Relaxed structures from a DFT study of a neutral Sn atom on Si's site in clean Si(001)-2×1

They can include metastable forms and reference structures, such as a clean host or a free molecule. Learned potentials proposed many of the starting structures, and made any amorphous part.

A slab (H32Si223Sn), relaxed in r2SCAN+rVV10 with the first 64 atoms held:
256
Lattice="15.3748 0 0 0 15.3748 0 0 0 32.5" pbc="T T F"
H 1.133 1.922 6
H 2.711 1.922 6
H 4.977 1.922 6
H 6.554 1.922 6
H 8.82 1.922 6
H 10.398 1.922 6
H 12.664 1.922 6
H 14.242 1.922 6
H 1.133 5.766 6
H 2.711 5.766 6
H 4.977 5.766 6
H 6.554 5.766 6
H 8.82 5.766 6
H 10.398 5.766 6
H 12.664 5.766 6
H 14.242 5.766 6
H 1.133 9.609 6
H 2.711 9.609 6
H 4.977 9.609 6
H 6.554 9.609 6
H 8.82 9.609 6
H 10.398 9.609 6
H 12.664 9.609 6
H 14.242 9.609 6
H 1.133 13.453 6
H 2.711 13.453 6
H 4.977 13.453 6
H 6.554 13.453 6
H 8.82 13.453 6
H 10.398 13.453 6
H 12.664 13.453 6
H 14.242 13.453 6
Si 0 1.922 6.968
Si 3.844 1.922 6.968
Si 7.687 1.922 6.968
Si 11.531 1.922 6.968
Si 0 5.766 6.968
Si 3.844 5.766 6.968
Si 7.687 5.766 6.968
Si 11.531 5.766 6.968
Si 0 9.609 6.968
Si 3.844 9.609 6.968
Si 7.687 9.609 6.968
Si 11.531 9.609 6.968
Si 0 13.453 6.968
Si 3.844 13.453 6.968
Si 7.687 13.453 6.968
Si 11.531 13.453 6.968
Si 0 0 8.327
Si 3.844 0 8.327
Si 7.687 0 8.327
Si 11.531 0 8.327
Si 0 3.844 8.327
Si 3.844 3.844 8.327
Si 7.687 3.844 8.327
Si 11.531 3.844 8.327
Si 0 7.687 8.327
Si 3.844 7.687 8.327
Si 7.687 7.687 8.327
Si 11.531 7.687 8.327
Si 0 11.531 8.327
Si 3.844 11.531 8.327
Si 7.687 11.531 8.327
Si 11.531 11.531 8.327
Si 1.922 0.001 9.679
Si 5.766 0 9.689
Si 9.61 0 9.68
Si 13.453 0 9.689
Si 1.922 3.844 9.68
Si 5.765 3.844 9.688
Si 9.609 3.844 9.681
Si 13.453 3.844 9.688
Si 1.922 7.687 9.68
Si 5.766 7.687 9.688
Si 9.61 7.687 9.681
Si 13.453 7.687 9.688
Si 1.921 11.53 9.679
Si 5.765 11.531 9.689
Si 9.609 11.531 9.68
Si 13.453 11.531 9.689
Si 1.922 1.923 11.035
Si 9.609 1.922 11.036
Si 13.453 1.922 11.05
Si 1.922 5.766 11.035
Si 9.609 5.766 11.036
Si 1.921 9.608 11.035
Si 9.609 9.609 11.036
Si 13.453 9.609 11.05
Si 1.922 13.453 11.031
Si 9.609 13.453 11.035
Si 5.765 1.922 11.05
Si 5.765 5.766 11.051
Si 13.453 5.765 11.051
Si 5.765 9.609 11.05
Si 5.765 13.453 11.051
Si 13.453 13.453 11.051
Si 0.009 1.923 12.401
Si 3.835 1.923 12.402
Si 7.695 1.921 12.402
Si 11.523 1.923 12.402
Si 0.009 5.765 12.402
Si 3.834 5.766 12.402
Si 7.696 5.765 12.402
Si 11.523 5.766 12.402
Si 0.009 9.608 12.402
Si 3.834 9.608 12.401
Si 7.696 9.608 12.402
Si 11.523 9.61 12.402
Si 0.012 13.454 12.399
Si 3.832 13.451 12.399
Si 7.697 13.453 12.401
Si 11.522 13.453 12.401
Si 0.012 0.001 13.759
Si 3.821 -0.001 13.756
Si 7.696 -0.001 13.761
Si 11.514 0.001 13.76
Si 0.017 3.843 13.761
Si 3.833 3.845 13.762
Si 7.704 3.843 13.761
Si 11.522 3.844 13.762
Si 0.01 7.686 13.762
Si 3.826 7.687 13.761
Si 7.697 7.687 13.762
Si 11.515 7.688 13.761
Si 0.023 11.532 13.756
Si 3.831 11.53 13.759
Si 7.705 11.53 13.76
Si 11.523 11.532 13.761
Si 9.605 0.001 15.148
Si 13.45 0.001 15.087
Si 5.77 3.844 15.092
Si 9.613 3.843 15.148
Si 13.459 3.844 15.094
Si 5.76 7.686 15.093
Si 9.606 7.689 15.148
Si 13.448 7.688 15.093
Si 5.768 11.53 15.087
Si 9.615 11.53 15.148
Si 13.465 11.538 15.084
Si 5.754 15.368 15.084
Si 1.916 0.002 15.15
Si 1.925 3.844 15.15
Si 1.918 7.687 15.15
Si 1.927 11.528 15.151
Si 5.753 1.914 16.428
Si 13.454 1.92 16.438
Si 5.766 5.765 16.443
Si 13.453 5.766 16.444
Si 5.765 9.611 16.437
Si 13.465 9.618 16.429
Si 5.761 13.449 16.435
Si 13.458 13.457 16.436
Si 1.918 1.925 16.525
Si 9.607 1.923 16.521
Si 1.921 5.765 16.521
Si 9.61 5.766 16.517
Si 1.924 9.606 16.525
Si 9.613 9.609 16.521
Si 1.921 13.453 16.518
Si 9.61 13.453 16.517
Si 3.884 1.92 17.842
Si 7.629 1.909 17.823
Si 11.575 1.92 17.837
Si 15.328 1.927 17.845
Si 3.884 5.759 17.841
Si 7.65 5.767 17.839
Si 11.569 5.765 17.841
Si 15.334 5.771 17.843
Si 3.89 9.603 17.843
Si 7.644 9.611 17.835
Si 11.59 9.624 17.825
Si 15.334 9.612 17.844
Si 3.882 13.448 17.838
Si 7.643 13.448 17.83
Si 11.577 13.458 17.831
Si 15.336 13.457 17.839
Si 11.61 -0.001 19.199
Si 15.336 0.003 19.202
Si 3.877 3.841 19.207
Si 7.569 3.831 19.175
Si 11.568 3.841 19.2
Si 15.279 3.853 19.203
Si 3.938 7.677 19.202
Si 7.652 7.691 19.198
Si 11.651 7.701 19.176
Si 15.34 7.69 19.209
Si 3.881 11.527 19.199
Si 7.61 11.532 19.197
Si 11.579 11.541 19.192
Si 15.293 11.536 19.199
Si 3.924 15.37 19.197
Si 7.641 15.366 19.189
Si 1.951 0 20.436
Si 9.549 3.714 20.367
Si 1.884 3.838 20.433
Si 1.959 7.691 20.433
Si 9.671 7.818 20.367
Si 1.893 11.529 20.435
Si 9.594 11.563 20.425
Si 9.624 15.345 20.423
Si 13.478 0.004 20.676
Si 5.733 3.84 20.693
Si 13.415 3.855 20.695
Si 5.804 7.674 20.692
Si 13.485 7.693 20.696
Si 5.74 11.525 20.671
Si 13.427 11.541 20.678
Si 5.792 15.367 20.673
Si 1.917 1.92 21.773
Si 9.592 1.864 21.753
Si 1.922 5.765 21.753
Si 1.927 9.609 21.773
Si 9.625 9.669 21.754
Si 1.925 13.452 21.766
Si 9.608 13.455 21.778
Sn 9.609 5.767 21.88
Si 5.765 1.91 22.08
Si 13.448 1.927 22.078
Si 5.743 5.758 22.119
Si 13.476 5.773 22.121
Si 5.77 9.603 22.073
Si 13.453 9.623 22.085
Si 5.768 13.444 22.076
Si 13.45 13.462 22.086
Si 3.731 1.809 23.319
Si 11.393 1.879 23.27
Si 0.105 2.029 23.322
Si 7.8 1.997 23.313
Si 0.143 5.66 23.313
Si 3.701 5.869 23.312
Si 3.74 9.496 23.319
Si 11.417 9.54 23.316
Si 0.115 9.721 23.32
Si 7.822 9.65 23.268
Si 0.116 13.349 23.313
Si 7.794 13.306 23.323
Si 3.735 13.553 23.312
Si 11.419 13.603 23.327
Si 7.602 5.625 23.607
Si 11.616 5.907 23.607
Si 10.532 11.568 24.044
Si 8.673 15.341 24.046
Si 0.998 0.002 24.05
Si 2.841 3.834 24.057
Si 10.585 3.92 24.113
Si 8.631 7.612 24.116
Si 1.004 7.696 24.057
Si 2.857 11.525 24.054
Si 10.891 0.061 24.757
Si 0.624 3.843 24.778
Si 3.221 7.685 24.778
Si 0.637 11.536 24.774
Si 8.314 11.472 24.753
Si 3.219 15.368 24.772
Si 8.331 3.747 24.864
Si 10.886 7.786 24.864

A slab (H32Si223Sn), relaxed in r2SCAN+rVV10 with the first 64 atoms held:
256
Lattice="15.3748 0 0 0 15.3748 0 0 0 32.5" pbc="T T F"
H 1.133 1.922 6
H 2.711 1.922 6
H 4.977 1.922 6
H 6.554 1.922 6
H 8.82 1.922 6
H 10.398 1.922 6
H 12.664 1.922 6
H 14.242 1.922 6
H 1.133 5.766 6
H 2.711 5.766 6
H 4.977 5.766 6
H 6.554 5.766 6
H 8.82 5.766 6
H 10.398 5.766 6
H 12.664 5.766 6
H 14.242 5.766 6
H 1.133 9.609 6
H 2.711 9.609 6
H 4.977 9.609 6
H 6.554 9.609 6
H 8.82 9.609 6
H 10.398 9.609 6
H 12.664 9.609 6
H 14.242 9.609 6
H 1.133 13.453 6
H 2.711 13.453 6
H 4.977 13.453 6
H 6.554 13.453 6
H 8.82 13.453 6
H 10.398 13.453 6
H 12.664 13.453 6
H 14.242 13.453 6
Si 0 1.922 6.968
Si 3.844 1.922 6.968
Si 7.687 1.922 6.968
Si 11.531 1.922 6.968
Si 0 5.766 6.968
Si 3.844 5.766 6.968
Si 7.687 5.766 6.968
Si 11.531 5.766 6.968
Si 0 9.609 6.968
Si 3.844 9.609 6.968
Si 7.687 9.609 6.968
Si 11.531 9.609 6.968
Si 0 13.453 6.968
Si 3.844 13.453 6.968
Si 7.687 13.453 6.968
Si 11.531 13.453 6.968
Si 0 0 8.327
Si 3.844 0 8.327
Si 7.687 0 8.327
Si 11.531 0 8.327
Si 0 3.844 8.327
Si 3.844 3.844 8.327
Si 7.687 3.844 8.327
Si 11.531 3.844 8.327
Si 0 7.687 8.327
Si 3.844 7.687 8.327
Si 7.687 7.687 8.327
Si 11.531 7.687 8.327
Si 0 11.531 8.327
Si 3.844 11.531 8.327
Si 7.687 11.531 8.327
Si 11.531 11.531 8.327
Si 1.921 0.001 9.679
Si 5.765 0 9.688
Si 9.609 0 9.68
Si 13.453 0 9.689
Si 1.922 3.844 9.68
Si 5.766 3.844 9.688
Si 9.61 3.844 9.681
Si 13.453 3.844 9.688
Si 1.922 7.687 9.68
Si 5.765 7.687 9.688
Si 9.609 7.687 9.681
Si 13.453 7.687 9.688
Si 1.922 11.53 9.679
Si 5.766 11.531 9.689
Si 9.61 11.531 9.68
Si 13.453 11.531 9.689
Si 1.922 1.923 11.035
Si 9.609 1.922 11.036
Si 1.922 5.766 11.035
Si 9.609 5.766 11.036
Si 1.922 9.608 11.035
Si 9.609 9.609 11.036
Si 1.922 13.453 11.031
Si 9.609 13.453 11.035
Si 5.765 1.922 11.05
Si 13.453 1.922 11.05
Si 5.765 5.765 11.05
Si 13.453 5.766 11.051
Si 5.765 9.609 11.05
Si 13.453 9.609 11.05
Si 5.765 13.453 11.051
Si 13.453 13.453 11.051
Si 0.009 1.923 12.402
Si 3.834 1.923 12.401
Si 7.696 1.922 12.402
Si 11.523 1.922 12.402
Si 0.009 5.765 12.402
Si 3.835 5.766 12.402
Si 7.696 5.765 12.402
Si 11.523 5.766 12.402
Si 0.01 9.608 12.401
Si 3.835 9.608 12.402
Si 7.695 9.609 12.402
Si 11.522 9.609 12.402
Si 0.012 13.451 12.399
Si 3.832 13.455 12.399
Si 7.696 13.453 12.401
Si 11.522 13.453 12.401
Si 3.832 0.001 13.759
Si 7.705 0 13.76
Si 11.523 0 13.761
Si 0.011 3.845 13.762
Si 3.826 3.844 13.761
Si 7.696 3.844 13.762
Si 11.515 3.844 13.761
Si 0.018 7.687 13.761
Si 3.834 7.686 13.762
Si 7.704 7.687 13.761
Si 11.522 7.687 13.762
Si 0.012 11.53 13.759
Si 3.821 11.533 13.756
Si 7.695 11.531 13.761
Si 11.513 11.531 13.76
Si 0.023 15.373 13.756
Si 5.768 0.001 15.087
Si 9.614 0.001 15.148
Si 5.76 3.844 15.094
Si 9.605 3.843 15.148
Si 13.448 3.844 15.093
Si 5.77 7.687 15.093
Si 9.612 7.688 15.148
Si 13.459 7.687 15.093
Si 5.754 11.538 15.084
Si 9.604 11.53 15.148
Si 13.45 11.53 15.087
Si 13.465 15.368 15.084
Si 1.927 0.002 15.15
Si 1.918 3.844 15.15
Si 1.926 7.687 15.15
Si 1.917 11.529 15.15
Si 5.765 1.92 16.437
Si 13.465 1.913 16.428
Si 5.766 5.766 16.444
Si 13.453 5.766 16.443
Si 5.753 9.618 16.428
Si 13.454 9.611 16.437
Si 13.458 13.449 16.436
Si 5.761 13.457 16.436
Si 1.925 1.925 16.525
Si 9.612 1.923 16.521
Si 1.922 5.766 16.521
Si 9.609 5.766 16.517
Si 1.92 9.606 16.525
Si 9.605 9.608 16.521
Si 1.922 13.453 16.518
Si 9.609 13.453 16.517
Si 3.89 1.927 17.844
Si 7.644 1.92 17.836
Si 11.589 1.907 17.823
Si 15.334 1.921 17.842
Si 3.884 5.77 17.843
Si 7.649 5.765 17.841
Si 11.568 5.766 17.84
Si 15.335 5.761 17.842
Si 3.885 9.611 17.843
Si 7.629 9.624 17.825
Si 11.574 9.611 17.835
Si 15.329 9.604 17.843
Si 11.576 13.446 17.83
Si 15.336 13.448 17.838
Si 3.883 13.457 17.839
Si 7.642 13.46 17.832
Si 3.882 0.004 19.201
Si 7.61 0.001 19.199
Si 7.651 3.84 19.2
Si 11.649 3.83 19.174
Si 15.342 3.842 19.207
Si 3.94 3.852 19.204
Si 3.878 7.689 19.208
Si 7.569 7.701 19.176
Si 11.567 7.691 19.199
Si 15.279 7.679 19.203
Si 3.926 11.536 19.198
Si 7.64 11.542 19.192
Si 11.608 11.53 19.197
Si 15.337 11.527 19.2
Si 11.577 15.364 19.189
Si 15.293 15.37 19.196
Si 1.893 0.002 20.433
Si 9.67 3.714 20.366
Si 1.96 3.839 20.433
Si 1.884 7.692 20.433
Si 9.548 7.817 20.367
Si 1.951 11.529 20.433
Si 9.624 11.563 20.426
Si 9.595 15.344 20.425
Si 5.741 0.006 20.675
Si 13.485 3.842 20.692
Si 5.804 3.854 20.697
Si 5.733 7.69 20.695
Si 13.414 7.676 20.694
Si 5.792 11.542 20.677
Si 13.477 11.524 20.672
Si 13.426 15.365 20.673
Si 1.927 1.921 21.773
Si 9.629 1.864 21.754
Si 1.922 5.765 21.752
Si 1.917 9.61 21.773
Si 9.591 9.668 21.754
Si 1.921 13.453 21.762
Si 9.61 13.453 21.78
Sn 9.609 5.766 21.88
Si 5.771 1.926 22.082
Si 13.453 1.911 22.078
Si 5.743 5.772 22.121
Si 13.475 5.759 22.119
Si 5.765 9.621 22.082
Si 13.447 9.604 22.077
Si 13.449 13.441 22.077
Si 5.769 13.465 22.083
Si 0.11 1.808 23.316
Si 7.829 1.878 23.271
Si 3.738 2.03 23.324
Si 11.422 2.001 23.313
Si 3.7 5.662 23.312
Si 0.142 5.869 23.311
Si 0.104 9.498 23.321
Si 7.799 9.533 23.315
Si 3.731 9.723 23.319
Si 11.392 9.653 23.27
Si 11.424 13.304 23.327
Si 3.728 13.355 23.309
Si 0.111 13.55 23.307
Si 7.799 13.604 23.329
Si 11.617 5.627 23.607
Si 7.602 5.904 23.608
Si 8.672 11.564 24.047
Si 10.554 15.343 24.046
Si 2.839 0.005 24.052
Si 0.999 3.832 24.057
Si 8.637 3.919 24.115
Si 10.585 7.613 24.115
Si 2.841 7.699 24.058
Si 0.997 11.525 24.05
Si 8.338 0.061 24.757
Si 3.216 3.846 24.777
Si 0.623 7.685 24.777
Si 3.218 11.54 24.771
Si 10.89 11.471 24.755
Si 0.616 15.365 24.77
Si 10.89 3.749 24.868
Si 8.331 7.783 24.867

A slab (H32Si223Sn), relaxed in r2SCAN+rVV10 with the first 64 atoms held:
256
Lattice="15.3748 0 0 0 15.3748 0 0 0 32.5" pbc="T T F"
H 1.133 1.922 6
H 2.711 1.922 6
H 4.977 1.922 6
H 6.554 1.922 6
H 8.82 1.922 6
H 10.398 1.922 6
H 12.664 1.922 6
H 14.242 1.922 6
H 1.133 5.766 6
H 2.711 5.766 6
H 4.977 5.766 6
H 6.554 5.766 6
H 8.82 5.766 6
H 10.398 5.766 6
H 12.664 5.766 6
H 14.242 5.766 6
H 1.133 9.609 6
H 2.711 9.609 6
H 4.977 9.609 6
H 6.554 9.609 6
H 8.82 9.609 6
H 10.398 9.609 6
H 12.664 9.609 6
H 14.242 9.609 6
H 1.133 13.453 6
H 2.711 13.453 6
H 4.977 13.453 6
H 6.554 13.453 6
H 8.82 13.453 6
H 10.398 13.453 6
H 12.664 13.453 6
H 14.242 13.453 6
Si 0 1.922 6.968
Si 3.844 1.922 6.968
Si 7.687 1.922 6.968
Si 11.531 1.922 6.968
Si 0 5.766 6.968
Si 3.844 5.766 6.968
Si 7.687 5.766 6.968
Si 11.531 5.766 6.968
Si 0 9.609 6.968
Si 3.844 9.609 6.968
Si 7.687 9.609 6.968
Si 11.531 9.609 6.968
Si 0 13.453 6.968
Si 3.844 13.453 6.968
Si 7.687 13.453 6.968
Si 11.531 13.453 6.968
Si 0 0 8.327
Si 3.844 0 8.327
Si 7.687 0 8.327
Si 11.531 0 8.327
Si 0 3.844 8.327
Si 3.844 3.844 8.327
Si 7.687 3.844 8.327
Si 11.531 3.844 8.327
Si 0 7.687 8.327
Si 3.844 7.687 8.327
Si 7.687 7.687 8.327
Si 11.531 7.687 8.327
Si 0 11.531 8.327
Si 3.844 11.531 8.327
Si 7.687 11.531 8.327
Si 11.531 11.531 8.327
Si 1.922 0 9.681
Si 5.766 0 9.687
Si 9.609 0 9.681
Si 13.453 0 9.683
Si 1.922 3.843 9.681
Si 5.765 3.843 9.688
Si 9.609 3.843 9.681
Si 13.453 3.843 9.688
Si 1.922 7.687 9.681
Si 5.766 7.687 9.688
Si 9.609 7.687 9.681
Si 13.453 7.687 9.687
Si 1.922 11.532 9.681
Si 5.765 11.531 9.689
Si 9.609 11.532 9.681
Si 13.453 11.532 9.688
Si 1.922 1.921 11.037
Si 5.766 1.921 11.05
Si 9.609 1.921 11.037
Si 13.453 1.918 11.045
Si 1.922 5.765 11.036
Si 9.609 5.765 11.036
Si 13.453 5.766 11.049
Si 1.922 9.61 11.037
Si 5.766 9.609 11.05
Si 9.609 9.61 11.036
Si 13.453 9.609 11.049
Si 1.922 13.454 11.037
Si 5.766 13.454 11.05
Si 9.609 13.454 11.037
Si 13.453 13.457 11.045
Si 5.766 5.765 11.05
Si 0.006 1.917 12.398
Si 3.837 1.921 12.403
Si 7.695 1.92 12.403
Si 11.526 1.918 12.398
Si 0.007 5.765 12.401
Si 3.836 5.765 12.402
Si 7.696 5.765 12.402
Si 11.524 5.765 12.401
Si 0.007 9.609 12.401
Si 3.836 9.61 12.402
Si 7.695 9.609 12.402
Si 11.524 9.61 12.401
Si 0.006 13.458 12.398
Si 3.836 13.454 12.403
Si 7.695 13.454 12.403
Si 11.526 13.458 12.398
Si 0.009 0 13.765
Si 3.828 0 13.765
Si 7.695 0 13.766
Si 11.514 0 13.764
Si 0.011 3.838 13.753
Si 3.836 3.843 13.761
Si 7.704 3.842 13.76
Si 11.529 3.838 13.754
Si 0.007 7.687 13.762
Si 3.826 7.688 13.761
Si 7.697 7.687 13.762
Si 11.516 7.688 13.76
Si 0.011 11.536 13.753
Si 3.836 11.533 13.761
Si 7.704 11.532 13.76
Si 11.529 11.537 13.754
Si 5.76 0 15.101
Si 13.447 0 15.097
Si 1.919 3.834 15.135
Si 5.771 3.843 15.096
Si 9.622 3.833 15.134
Si 13.459 3.843 15.095
Si 1.916 7.687 15.146
Si 5.76 7.688 15.093
Si 9.606 7.687 15.146
Si 13.447 7.687 15.096
Si 1.918 11.541 15.135
Si 5.771 11.532 15.096
Si 9.622 11.542 15.134
Si 13.459 11.532 15.095
Si 1.919 0 15.152
Si 9.603 0 15.153
Si 5.765 1.924 16.45
Si 13.453 1.922 16.446
Si 5.766 5.767 16.443
Si 13.453 5.765 16.445
Si 5.766 9.608 16.443
Si 13.453 9.61 16.445
Si 5.765 13.451 16.449
Si 13.452 13.452 16.446
Si 1.924 1.923 16.522
Si 9.607 1.923 16.522
Si 1.909 5.751 16.5
Si 9.623 5.75 16.499
Si 1.909 9.624 16.5
Si 9.623 9.625 16.499
Si 1.924 13.452 16.522
Si 9.607 13.452 16.522
Si 7.646 1.925 17.85
Si 11.568 1.923 17.842
Si 15.337 1.924 17.842
Si 3.863 5.744 17.816
Si 7.669 5.745 17.815
Si 11.571 5.765 17.842
Si 15.336 5.766 17.842
Si 3.863 9.63 17.816
Si 7.669 9.631 17.815
Si 11.571 9.609 17.843
Si 15.336 9.609 17.842
Si 3.885 13.45 17.85
Si 7.646 13.451 17.85
Si 11.568 13.45 17.842
Si 15.337 13.452 17.841
Si 3.885 1.924 17.85
Si 3.811 7.687 19.113
Si 7.782 7.688 19.109
Si 3.929 -0.001 19.208
Si 7.65 0 19.21
Si 11.61 0 19.197
Si 15.345 0 19.198
Si 3.877 3.846 19.215
Si 7.602 3.847 19.212
Si 11.563 3.845 19.204
Si 15.292 3.846 19.201
Si 11.632 7.687 19.206
Si 15.329 7.688 19.208
Si 3.877 11.528 19.215
Si 7.602 11.528 19.213
Si 11.563 11.529 19.204
Si 15.292 11.53 19.2
Si 1.953 0 20.443
Si 9.639 -0.001 20.443
Si 1.888 3.846 20.446
Si 9.578 3.844 20.445
Si 1.888 11.531 20.445
Si 9.578 11.53 20.446
Si 1.925 7.688 20.451
Si 9.675 7.687 20.453
Si 5.794 0 20.693
Si 13.482 0.001 20.663
Si 5.735 3.815 20.701
Si 13.423 3.844 20.675
Sn 5.806 7.688 20.725
Si 13.485 7.687 20.679
Si 13.423 11.53 20.675
Si 5.735 11.56 20.701
Si 1.918 1.922 21.777
Si 9.608 1.921 21.777
Si 1.933 5.763 21.787
Si 9.603 5.759 21.789
Si 1.932 9.614 21.786
Si 9.603 9.614 21.789
Si 1.917 13.454 21.778
Si 9.607 13.453 21.778
Si 5.764 1.906 22.1
Si 13.451 1.916 22.068
Si 13.456 5.765 22.082
Si 13.456 9.609 22.081
Si 5.764 13.469 22.101
Si 13.451 13.459 22.068
Si 5.767 5.619 22.232
Si 5.767 9.755 22.232
Si 3.72 1.82 23.335
Si 11.427 1.811 23.31
Si 0.099 2.022 23.314
Si 7.807 2.028 23.337
Si 0.112 5.653 23.326
Si 11.425 5.868 23.324
Si 11.425 9.509 23.324
Si 0.112 9.718 23.325
Si 0.098 13.349 23.316
Si 7.807 13.346 23.337
Si 3.719 13.557 23.335
Si 11.427 13.567 23.311
Si 7.832 5.619 23.389
Si 3.71 5.838 23.385
Si 3.709 9.538 23.384
Si 7.832 9.753 23.39
Si 8.697 -0.001 24.058
Si 2.8 3.823 24.109
Si 10.557 3.833 24.071
Si 0.984 7.685 24.073
Si 8.68 7.686 24.087
Si 10.563 11.545 24.071
Si 2.796 11.553 24.108
Si 0.984 15.373 24.059
Si 3.203 0.001 24.785
Si 10.919 0.002 24.776
Si 0.573 3.827 24.792
Si 8.356 3.81 24.833
Si 3.2 7.688 24.804
Si 10.907 7.688 24.769
Si 0.57 11.544 24.793
Si 8.361 11.564 24.832
